Relaxed crystal structures

FeGa2F9 (P-3m1), relaxed in r2SCAN+rVV10:
{"group": "P-3m1", "cell": {"a": 5.351, "c": 6.557}, "sites": [["Fe", "1a", 0, 0, 0], ["Ga", "2d", "1/3", "2/3", 0.3364], ["F", "3f", 0.5, 0, 0.5], ["F", "6i", 0.1686, 0.8314, 0.1701]]}

FeGa2F9 (P-3c1), relaxed in r2SCAN+rVV10:
{"group": "P-3c1", "cell": {"a": 4.889, "c": 13.246}, "sites": [["Fe", "2b", 0, 0, 0], ["Ga", "4d", "1/3", "2/3", 0.1682], ["F", "6f", 0.6298, 0, 0.25], ["F", "12g", 0.0381, 0.3381, 0.0851]]}

FeGa2F9 (P-3c1), relaxed in HSEsol:
{"group": "P-3c1", "cell": {"a": 5.064, "c": 13.084}, "sites": [["Fe", "2b", 0, 0, 0], ["Ga", "4d", "1/3", "2/3", 0.1681], ["F", "6f", 0.5978, 0, 0.25], ["F", "12g", 0.0706, 0.3375, 0.0849]]}

FeGa2F9 (P-3m1), relaxed in HSEsol:
{"group": "P-3m1", "cell": {"a": 5.329, "c": 6.53}, "sites": [["Fe", "1a", 0, 0, 0], ["Ga", "2d", "1/3", "2/3", 0.3362], ["F", "3f", 0.5, 0, 0.5], ["F", "6i", 0.1685, 0.8315, 0.1698]]}

MnGaF5 (C2/c), relaxed in r2SCAN+rVV10:
{"group": "C2/c", "cell": {"a": 8.536, "b": 6.186, "c": 7.377, "beta": 115.74}, "sites": [["Mn", "4e", 0, 0.4629, 0.25], ["Ga", "4a", 0, 0, 0], ["F", "4e", 0, 0.0883, 0.25], ["F", "8f", 0.0261, 0.2975, 0.9692], ["F", "8f", 0.2382, 0.0406, 0.6289]]}

GaVF6 (R-3), relaxed in r2SCAN+rVV10:
{"group": "R-3", "cell": {"a": 4.902, "c": 13.308}, "sites": [["Ga", "3a", 0, 0, 0], ["V", "3b", 0, 0, 0.5], ["F", "18f", 0.0045, 0.3696, 0.7486]]}

GaVF6 (R-3), relaxed in HSEsol:
{"group": "R-3", "cell": {"a": 5.07, "c": 13.152}, "sites": [["Ga", "3a", 0, 0, 0], ["V", "3b", 0, 0, 0.5], ["F", "18f", 0.0039, 0.4008, 0.7487]]}

Ga2VO4 (Imma), relaxed in r2SCAN+rVV10:
{"group": "Imma", "cell": {"a": 5.712, "b": 6.021, "c": 8.411}, "sites": [["Ga", "4a", 0, 0, 0], ["Ga", "4e", 0, 0.25, 0.6346], ["V", "4c", 0.25, 0.25, 0.25], ["O", "8h", 0, -0.0014, 0.234], ["O", "8i", 0.2358, 0.25, 1.0008]]}

Ga2V3O8 (Cmce), relaxed in r2SCAN+rVV10:
{"group": "Cmce", "cell": {"a": 5.818, "b": 11.526, "c": 8.189}, "sites": [["Ga", "8f", 0, 0.1259, 0.3833], ["V", "4a", 0, 0, 0], ["V", "8e", 0.25, 0.3677, 0.25], ["O", "8f", 0, 0.0046, 0.7557], ["O", "8f", 0, 0.245, 0.755], ["O", "16g", 0.2444, 0.1155, 0.9846]]}
